Relaxed surfaces of Pt2Al (Pnma)

Miller indices refer to the conventional cell with roughly a = 5.4 Å, b = 4.1 Å, c = 7.9 Å. A slab's termination, or an adsorbate's site, needn't be the most stable one. Unless it was free, the lattice is the bulk crystal's, which may come from another functional.

A (210) slab (20 Al and 40 Pt atoms), relaxed in r2SCAN:
60
Lattice="7.9415 0 0 0 9.7769 0 0 0 23.958" pbc="T T F"
Pt 1.642 0.307 7.218
Al 0.736 2.641 7.242
Pt 2.329 5.196 7.218
Al 3.235 7.529 7.242
Pt 3.347 2.527 7.442
Pt 0.624 7.415 7.442
Pt 7.438 4.831 7.63
Pt 4.475 9.719 7.63
Al 4.862 4.673 7.694
Al 7.05 9.561 7.694
Pt 6.194 2.275 7.752
Pt 5.718 7.163 7.752
Pt 1.69 3.675 9.395
Pt 2.281 8.563 9.395
Al 3.188 1.151 9.491
Al 0.783 6.039 9.491
Pt 0.516 1.105 9.593
Pt 3.455 5.993 9.593
Al 7.131 3.297 9.894
Pt 4.544 3.375 9.941
Al 4.782 8.186 9.894
Pt 7.368 8.264 9.941
Pt 5.671 0.799 10.093
Pt 6.242 5.687 10.093
Pt 2.288 2.175 11.604
Pt 1.683 7.063 11.604
Al 3.15 4.595 11.721
Al 0.821 9.484 11.721
Pt 0.537 4.49 11.82
Pt 3.434 9.379 11.82
Pt 7.404 1.9 12.138
Pt 4.508 6.789 12.138
Al 4.791 1.795 12.237
Al 7.121 6.684 12.237
Pt 5.653 4.216 12.354
Pt 6.259 9.104 12.354
Pt 1.7 0.703 13.865
Pt 2.271 5.591 13.865
Pt 3.397 3.015 14.017
Pt 0.573 7.904 14.017
Al 0.811 3.093 14.064
Al 3.16 7.982 14.064
Pt 4.487 0.397 14.365
Pt 7.425 5.286 14.365
Al 7.159 0.351 14.467
Al 4.754 5.24 14.467
Pt 6.252 2.716 14.563
Pt 5.661 7.604 14.563
Pt 1.748 4.115 16.206
Pt 2.223 9.004 16.206
Pt 0.504 1.559 16.328
Al 3.08 1.718 16.264
Pt 3.467 6.448 16.328
Al 0.891 6.606 16.264
Pt 4.595 3.863 16.516
Pt 7.317 8.752 16.516
Pt 5.613 1.194 16.74
Al 7.205 3.749 16.716
Pt 6.3 6.083 16.74
Al 4.707 8.638 16.716

A (013) slab (20 Al and 40 Pt atoms), relaxed in r2SCAN:
60
Lattice="5.4192 0 0 0 14.5624 0 0 0 23.639" pbc="T T F"
Al 1.02 2.098 7.338
Pt 0.324 6.945 7.307
Al 1.69 9.379 7.338
Pt 2.386 14.226 7.307
Pt 1.846 4.61 7.354
Pt 0.863 11.891 7.354
Pt 3.642 2.313 7.536
Al 4.394 4.808 7.469
Pt 3.023 7.214 7.508
Pt 4.486 9.595 7.536
Al 3.735 12.089 7.469
Pt 5.106 14.495 7.508
Pt 0.21 3.485 9.355
Al 1.71 6.071 9.41
Pt 2.499 10.766 9.355
Al 1 13.352 9.41
Pt 1.922 1.21 9.609
Pt 0.787 8.491 9.609
Al 4.493 1.272 9.658
Al 3.636 8.554 9.658
Pt 4.541 6.145 9.755
Pt 3.588 13.426 9.755
Pt 2.935 3.847 9.851
Pt 5.194 11.128 9.851
Pt 0.233 0.074 11.527
Pt 2.477 7.355 11.527
Al 1.679 2.609 11.705
Pt 0.905 5.029 11.713
Al 1.03 9.89 11.705
Pt 1.804 12.31 11.713
Pt 4.514 2.712 11.926
Al 3.74 5.133 11.934
Pt 3.615 9.993 11.926
Al 4.389 12.414 11.934
Pt 2.942 0.386 12.112
Pt 5.186 7.668 12.112
Pt 2.484 3.894 13.788
Pt 0.225 11.176 13.788
Pt 0.878 1.597 13.884
Pt 1.831 8.878 13.884
Al 0.927 6.469 13.981
Pt 3.497 6.532 14.03
Al 1.783 13.75 13.981
Pt 4.632 13.813 14.03
Al 3.709 1.67 14.229
Al 4.419 8.952 14.229
Pt 5.209 4.256 14.284
Pt 2.92 11.537 14.284
Pt 2.396 0.528 16.131
Pt 1.777 5.428 16.103
Pt 0.313 7.809 16.131
Pt 0.933 12.709 16.103
Al 1.026 2.934 16.17
Al 1.684 10.215 16.17
Pt 5.095 0.796 16.332
Pt 3.573 3.131 16.285
Al 4.399 5.644 16.301
Pt 3.033 8.078 16.332
Pt 4.556 10.413 16.285
Al 3.729 12.925 16.301
